Relaxed structures: I-4 Cu2ZnGeTe4(001) on Pm-3m SrTiO3(100)

2 cells of Cu2ZnGeTe4(001) on 5 of SrTiO3(100), with [110] along [012]; the film is strained by +2.9% and +2.9% in the plane and −3.6% along its normal. The learned potential PET-MAD placed the film on the substrate, for up to three pairs of terminations. DFT then relaxed up to 6 Å on each side of the interface, with the rest of the substrate held and the rest of the film rigid, and the same atoms of each slab alone.

The interface (16 Cu, 8 Ge, 75 O, 25 Sr, 32 Te, 25 Ti and 8 Zn atoms), relaxed in r2SCAN+rVV10:
189
Lattice="3.902 7.804 0 -7.804 3.902 0 0 0 56" pbc="T T F"
O -3.856 1.979 7.493
O 0.046 1.979 7.493
O -5.815 3.936 7.487
O -1.913 3.936 7.487
O -3.856 5.881 7.493
O 0.046 5.881 7.493
O -5.815 7.838 7.487
O -1.913 7.838 7.487
O 1.989 7.838 7.487
O -3.856 9.783 7.493
Ti -2.012 1.905 7.58
Ti -5.914 5.807 7.58
Ti -2.012 5.807 7.58
Ti 1.89 5.807 7.58
Ti -2.012 9.709 7.58
Sr -3.937 3.886 9.321
Sr -0.035 3.886 9.321
Sr -3.937 7.788 9.321
Sr -0.035 7.788 9.321
Sr 3.867 7.788 9.321
O -1.932 1.957 9.421
O -5.834 5.859 9.421
O -1.932 5.859 9.421
O 1.97 5.859 9.421
O -1.932 9.761 9.421
Ti -1.994 1.948 11.389
O -3.88 1.952 11.371
O 0.022 1.952 11.371
O -5.825 3.902 11.372
O -1.923 3.902 11.372
Ti -5.896 5.85 11.389
Ti -1.994 5.85 11.389
Ti 1.908 5.85 11.389
O -3.88 5.854 11.371
O 0.022 5.854 11.371
O -5.825 7.804 11.372
O -1.923 7.804 11.372
O 1.979 7.804 11.372
O -3.88 9.755 11.371
Ti -1.994 9.752 11.389
Sr 0 0 13.311
O -1.951 1.951 13.311
Sr -3.902 3.902 13.311
Sr 0 3.902 13.311
O -5.853 5.853 13.311
O -1.951 5.853 13.311
O 1.951 5.853 13.311
Sr -3.902 7.804 13.311
Sr 0 7.804 13.311
O -1.951 9.755 13.311
O -3.902 1.951 15.262
Ti -1.951 1.951 15.262
O 0 1.951 15.262
O -5.853 3.902 15.262
O -1.951 3.902 15.262
O 1.951 3.902 15.262
Ti -5.853 5.853 15.262
O -3.902 5.853 15.262
Ti -1.951 5.853 15.262
O 0 5.853 15.262
Ti 1.951 5.853 15.262
O -1.951 7.804 15.262
O 1.951 7.804 15.262
O -3.902 9.755 15.262
Ti -1.951 9.755 15.262
Sr 0 0 17.213
O -1.951 1.951 17.213
Sr -3.902 3.902 17.213
Sr 0 3.902 17.213
O -5.853 5.853 17.213
O -1.951 5.853 17.213
O 1.951 5.853 17.213
Sr -3.902 7.804 17.213
Sr 0 7.804 17.213
O -1.951 9.755 17.213
O -3.902 1.951 19.164
Ti -1.951 1.951 19.164
O 0 1.951 19.164
O -5.853 3.902 19.164
O -1.951 3.902 19.164
O 1.951 3.902 19.164
Ti -5.853 5.853 19.164
O -3.902 5.853 19.164
Ti -1.951 5.853 19.164
O 0 5.853 19.164
Ti 1.951 5.853 19.164
O -1.951 7.804 19.164
O 1.951 7.804 19.164
O -3.902 9.755 19.164
Ti -1.951 9.755 19.164
O -1.941 1.906 21.088
Sr -7.755 3.95 21.083
Sr -3.902 3.909 21.104
Sr -0.042 3.858 21.079
O -5.862 5.894 21.089
O -1.892 5.857 21.096
Sr -3.853 7.756 21.083
Sr -0.045 7.85 21.082
O -1.985 9.746 21.096
O 1.921 5.846 21.153
O -3.896 1.954 23.036
O 0.011 1.95 23.034
O -1.928 3.896 23.021
O -3.904 5.866 22.993
Ti 1.948 5.859 22.971
Ti -1.954 1.966 23.119
O -5.853 3.903 23.055
Ti -5.841 5.864 23.137
O -1.934 7.793 23.058
O 1.944 7.765 23.149
Ti -1.943 9.762 23.141
O 1.945 3.95 23.18
Ti -1.957 5.842 23.153
O -3.936 9.756 23.155
O 0.04 5.852 23.259
Sr -0.049 3.855 24.929
Sr -7.764 3.952 24.867
Sr -3.857 7.77 24.879
Sr -0.021 7.879 24.91
O -1.905 1.964 24.96
Sr -3.937 3.906 24.98
O -5.836 5.849 24.983
O -2.096 5.79 24.987
O -1.89 9.716 24.982
O 2.047 5.898 25.466
Ge 2.096 6.037 27.247
Te -6.408 4.063 28.041
Te -2.696 2.434 28.114
Te -0.434 6.131 28.068
Te -4.331 7.91 28.24
Cu 2.734 8.203 28.161
Cu -5.495 5.937 29.515
Cu 0.634 8.083 29.475
Zn -1.396 4.105 29.59
Zn -3.192 9.896 29.587
Te 0.615 3.209 31.028
Te -3.435 5.153 30.968
Te 2.516 7.05 31.01
Te -1.199 9.014 31.029
Ge -0.417 1.246 32.461
Cu -4.319 3.196 32.458
Cu 1.534 5.147 32.458
Ge -2.368 7.099 32.461
Te -2.374 2.278 33.921
Te -6.26 4.121 33.919
Te -0.407 6.072 33.919
Te -4.325 8.13 33.921
Cu -1.384 4.173 35.333
Zn -5.287 6.123 35.336
Zn 0.565 8.074 35.336
Cu -3.335 10.026 35.333
Te 0.507 3.187 36.75
Te -3.281 5.15 36.751
Te 2.572 7.101 36.751
Te -1.444 9.04 36.75
Cu -0.417 1.245 38.206
Ge -4.319 3.197 38.209
Ge 1.534 5.148 38.209
Cu -2.368 7.098 38.206
Te -2.358 2.17 39.667
Te -6.276 4.229 39.669
Te -0.423 6.179 39.669
Te -4.309 8.023 39.667
Zn -1.385 4.172 41.084
Cu -5.286 6.124 41.081
Cu 0.567 8.075 41.081
Zn -3.336 10.024 41.084
Te 0.621 3.199 42.499
Te -3.395 5.138 42.498
Te 2.458 7.089 42.498
Te -1.33 9.052 42.499
Ge -0.417 1.246 43.957
Cu -4.319 3.196 43.954
Cu 1.534 5.147 43.954
Ge -2.368 7.099 43.957
Te -4.273 8.213 45.339
Te -0.437 6.067 45.379
Te -2.339 2.256 45.507
Te -6.222 4.181 45.484
Cu -1.346 4.2 46.889
Zn -5.371 6.296 46.907
Zn 0.674 7.97 46.872
Cu -3.264 9.998 46.985
Cu -3.157 7.412 47.602
Te 0.807 3.93 48.323
Te -3.421 4.95 48.335
Te 2.269 6.384 48.319
Te -1.26 8.879 48.52
Ge -5.879 3.667 48.649

The strained slab of I-4 Cu2ZnGeTe4(001) alone (16 Cu, 8 Ge, 32 Te and 8 Zn atoms), relaxed in r2SCAN+rVV10:
64
Lattice="3.902 7.804 0 -7.804 3.902 0 0 0 34.56" pbc="T T F"
Ge 1.91 6.291 6.867
Te -6.286 4.112 7.12
Te -0.629 6.115 7.144
Te -2.796 2.321 7.174
Cu -0.967 0.638 7.31
Te -4.482 8.064 7.397
Zn -1.415 3.989 8.567
Cu -5.438 5.968 8.643
Cu 0.736 7.901 8.587
Zn -3.031 9.913 8.602
Te 0.601 3.201 10.104
Te -3.411 5.119 10.052
Te 2.637 6.973 10.132
Te -1.104 8.95 10.101
Ge -0.394 1.214 11.545
Cu -4.296 3.164 11.543
Cu 1.557 5.115 11.543
Ge -2.345 7.067 11.545
Te -2.351 2.245 13.005
Te -6.237 4.089 13.003
Te -0.384 6.04 13.003
Te -4.302 8.098 13.005
Cu -1.361 4.141 14.418
Zn -5.264 6.09 14.421
Zn 0.589 8.041 14.421
Cu -3.312 9.994 14.418
Te 0.53 3.155 15.835
Te -3.258 5.118 15.835
Te 2.595 7.069 15.835
Te -1.421 9.007 15.835
Cu -0.394 1.213 17.291
Ge -4.296 3.165 17.294
Ge 1.557 5.116 17.294
Cu -2.345 7.066 17.291
Te -2.335 2.138 18.751
Te -6.253 4.196 18.753
Te -0.4 6.147 18.753
Te -4.286 7.991 18.751
Zn -1.362 4.139 20.169
Cu -5.263 6.092 20.166
Cu 0.59 8.043 20.166
Zn -3.313 9.992 20.169
Te 0.644 3.167 21.584
Te -3.372 5.106 21.583
Te 2.481 7.056 21.583
Te -1.307 9.02 21.584
Ge -0.394 1.214 23.042
Cu -4.296 3.164 23.039
Cu 1.557 5.115 23.039
Ge -2.345 7.067 23.042
Te -4.249 8.181 24.424
Te -0.413 6.035 24.463
Te -2.315 2.224 24.592
Te -6.199 4.149 24.568
Cu -1.323 4.168 25.973
Zn -5.347 6.264 25.991
Zn 0.698 7.938 25.956
Cu -3.241 9.966 26.069
Cu -3.134 7.38 26.686
Te 0.83 3.898 27.407
Te -3.398 4.918 27.419
Te 2.292 6.352 27.404
Te -1.237 8.847 27.605
Ge -5.856 3.635 27.733

The interface (16 Cu, 8 Ge, 75 O, 25 Sr, 32 Te, 25 Ti and 8 Zn atoms), relaxed in r2SCAN+rVV10:
189
Lattice="3.902 7.804 0 -7.804 3.902 0 0 0 56" pbc="T T F"
O -1.954 1.948 7.574
O -5.856 5.85 7.574
O -1.954 5.85 7.574
O 1.948 5.85 7.574
O -1.954 9.752 7.574
Sr -7.8 3.904 7.783
Sr -3.898 3.904 7.783
Sr 0.004 3.904 7.783
Sr -3.898 7.806 7.783
Sr 0.004 7.806 7.783
O -0.001 1.949 9.52
Ti -1.95 1.952 9.475
O -5.854 3.9 9.519
O -1.952 3.9 9.519
O 1.95 3.9 9.519
Ti -5.852 5.854 9.475
O -3.903 5.851 9.52
Ti -1.95 5.854 9.475
O -0.001 5.851 9.52
Ti 1.952 5.854 9.475
O -1.952 7.802 9.519
O 1.95 7.802 9.519
O -3.903 9.753 9.52
Ti -1.95 9.756 9.475
O -0.001 9.753 9.52
O -1.952 1.949 11.486
Sr -7.802 3.903 11.528
Sr -3.9 3.903 11.528
Sr 0.002 3.903 11.528
O -5.854 5.851 11.486
O -1.952 5.851 11.486
O 1.95 5.851 11.486
Sr -3.9 7.805 11.528
Sr 0.002 7.805 11.528
O -1.952 9.753 11.486
O -3.902 1.951 13.421
Ti -1.951 1.951 13.421
O 0 1.951 13.421
O -5.853 3.902 13.421
O -1.951 3.902 13.421
O 1.951 3.902 13.421
Ti -5.853 5.853 13.421
O -3.902 5.853 13.421
Ti -1.951 5.853 13.421
O 0 5.853 13.421
Ti 1.951 5.853 13.421
O -1.951 7.804 13.421
O 1.951 7.804 13.421
O -3.902 9.755 13.421
Ti -1.951 9.755 13.421
Sr 0 0 15.372
O -1.951 1.951 15.372
Sr -3.902 3.902 15.372
Sr 0 3.902 15.372
O -5.853 5.853 15.372
O -1.951 5.853 15.372
O 1.951 5.853 15.372
Sr -3.902 7.804 15.372
Sr 0 7.804 15.372
O -1.951 9.755 15.372
O -3.902 1.951 17.323
Ti -1.951 1.951 17.323
O 0 1.951 17.323
O -5.853 3.902 17.323
O -1.951 3.902 17.323
O 1.951 3.902 17.323
Ti -5.853 5.853 17.323
O -3.902 5.853 17.323
Ti -1.951 5.853 17.323
O 0 5.853 17.323
Ti 1.951 5.853 17.323
O -1.951 7.804 17.323
O 1.951 7.804 17.323
O -3.902 9.755 17.323
Ti -1.951 9.755 17.323
Sr 0 0 19.274
O -1.951 1.951 19.274
Sr -3.902 3.902 19.274
Sr 0 3.902 19.274
O -5.853 5.853 19.274
O -1.951 5.853 19.274
O 1.951 5.853 19.274
Sr -3.902 7.804 19.274
Sr 0 7.804 19.274
O -1.951 9.755 19.274
O 0.01 1.943 21.164
Ti -1.937 1.952 21.249
O -1.955 3.911 21.216
Ti -1.946 5.85 21.191
O -0.005 5.85 21.196
Ti -5.866 5.867 21.193
Ti 1.948 5.853 21.165
O -5.845 7.802 21.174
O -1.963 7.798 21.196
Ti -1.958 9.748 21.233
O -3.91 9.774 21.21
O -3.889 1.95 21.263
O -5.842 3.918 21.279
O -3.919 5.854 21.284
O 1.943 7.793 21.251
Sr -7.781 3.907 23.131
O 1.913 5.742 23.139
O -1.792 1.989 23.193
Sr -3.867 3.86 23.171
Sr -0.018 3.927 23.183
O -1.907 5.867 23.174
Sr -3.9 7.772 23.177
Sr -0.035 7.842 23.166
O -1.989 9.682 23.156
O -6.035 6.01 23.261
O -3.928 1.976 24.941
O -5.881 3.906 24.907
O -3.88 5.833 24.927
Ti 1.961 6.015 24.93
O 2.036 7.854 24.881
O -3.964 9.708 24.942
Ti -1.859 5.833 25.045
O -0.021 6.014 25.005
O -1.88 3.863 25.06
Ti -5.687 5.658 25.067
Ti -2.09 9.63 25.113
Ti -2.175 1.986 25.181
O -2.011 7.81 25.15
O 1.681 4.082 25.362
O 0.22 2.029 25.93
Ge 0.756 3.53 26.829
Cu -0.158 0.499 27.517
Te 1.306 8.803 27.886
Te -2.428 10.353 27.89
Te -0.997 5.053 27.99
Te -4.939 6.585 28.059
Cu -5.925 4.629 29.35
Cu 0.214 6.878 29.317
Zn -3.829 8.715 29.328
Zn -1.879 2.925 29.434
Te 0.158 1.887 30.839
Te -3.918 3.826 30.826
Te 1.994 5.768 30.794
Te -1.793 7.73 30.768
Cu 1.073 3.821 32.263
Ge -2.829 5.773 32.266
Ge 3.024 7.724 32.266
Cu -0.878 9.674 32.263
Te -0.868 4.746 33.724
Te -4.786 6.804 33.726
Te 1.067 8.755 33.726
Te -2.819 10.599 33.724
Cu -1.845 2.846 35.138
Zn -5.748 4.796 35.141
Zn 0.104 6.747 35.141
Cu -3.796 8.699 35.138
Te 0.046 1.86 36.555
Te -3.742 3.824 36.556
Te 2.111 5.775 36.556
Te -1.905 7.713 36.555
Ge 1.073 3.822 38.014
Cu -2.829 5.772 38.011
Cu 3.024 7.723 38.011
Ge -0.878 9.675 38.014
Te -0.884 4.853 39.474
Te -4.77 6.697 39.472
Te 1.083 8.648 39.472
Te -2.835 10.706 39.474
Zn -1.846 2.845 40.89
Cu -5.747 4.798 40.886
Cu 0.106 6.748 40.886
Zn -3.798 8.698 40.89
Te 0.16 1.873 42.304
Te -3.856 3.811 42.303
Te 1.997 5.762 42.303
Te -1.791 7.726 42.304
Cu 1.073 3.821 43.759
Ge -2.829 5.773 43.762
Ge 3.024 7.724 43.762
Cu -0.878 9.674 43.759
Te -4.734 6.887 45.144
Te -0.898 4.741 45.184
Te 1.102 8.733 45.312
Te -2.781 10.659 45.289
Cu -1.807 2.874 46.694
Zn -5.832 4.97 46.712
Zn 0.213 6.644 46.677
Cu -3.725 8.672 46.79
Cu -3.618 6.086 47.407
Te 0.346 2.604 48.128
Te -3.882 3.624 48.14
Te 1.808 5.058 48.124
Te -1.721 7.553 48.325
Ge -2.438 10.145 48.454
